Relaxed crystal structures

SbTeCl (P3m1), relaxed in r2SCAN+D4:
{"group": "P3m1", "cell": {"a": 4.156, "c": 6.317}, "sites": [["Sb", "1a", 0, 0, 0], ["Te", "1b", "1/3", "2/3", 0.2712], ["Cl", "1c", "2/3", "1/3", 0.7344]]}

Cd3Te2Cl2 (I213), relaxed in r2SCAN+D4:
{"group": "I2_13", "cell": {"a": 9.328}, "sites": [["Cd", "12b", 0.3536, 0, 0.25], ["Te", "8a", 0.2825, 0.2825, 0.2825], ["Cl", "8a", 0.0183, 0.0183, 0.0183]]}

Zn2TeCl2 (P212121), relaxed in r2SCAN+D4:
{"group": "P2_12_12_1", "cell": {"a": 6.843, "b": 7.097, "c": 10.589}, "sites": [["Te", "4a", 0.0225, 0.7031, 0.6271], ["Zn", "4a", 0.3206, 0.9163, 0.5651], ["Zn", "4a", 0.1847, 0.3853, 0.7066], ["Cl", "4a", 0.5006, 0.9753, 0.7451], ["Cl", "4a", 0.2116, 0.2168, 0.5218]]}

HgAl2Te2Cl4 (P21), relaxed in r2SCAN+D4:
{"group": "P2_1", "cell": {"a": 11.536, "b": 6.317, "c": 7.398, "beta": 89.65}, "sites": [["Hg", "2a", 0.2295, 0.155, 0.6304], ["Al", "2a", 0.0546, 0.3645, 0.1659], ["Al", "2a", 0.4524, 0.7924, 0.6542], ["Te", "2a", 0.1316, 0.0584, 0.9512], ["Te", "2a", 0.377, 1.0144, 0.3719], ["Cl", "2a", 0.1981, 0.556, 0.2305], ["Cl", "2a", 0.0017, 0.169, 0.3888], ["Cl", "2a", 0.3068, 0.5958, 0.7289], ["Cl", "2a", 0.4911, 1.013, 0.862]]}

LiZnTeCl (Pca21), relaxed in r2SCAN+D4:
{"group": "Pca2_1", "cell": {"a": 7.131, "b": 8.143, "c": 6.86}, "sites": [["Zn", "4a", 0.0868, 0.1143, 0], ["Li", "4a", 0.118, 0.59, 0.0434], ["Te", "4a", 0.0729, 0.1498, 0.3753], ["Cl", "4a", 0.0746, 0.6232, 0.3947]]}

Zn2TeCl2 (I-4m2), relaxed in r2SCAN+D4:
{"group": "I-4m2", "cell": {"a": 4.076, "c": 15.482}, "sites": [["Te", "2a", 0, 0, 0], ["Zn", "4f", 0, 0.5, 0.1019], ["Cl", "4e", 0, 0, 0.3217]]}
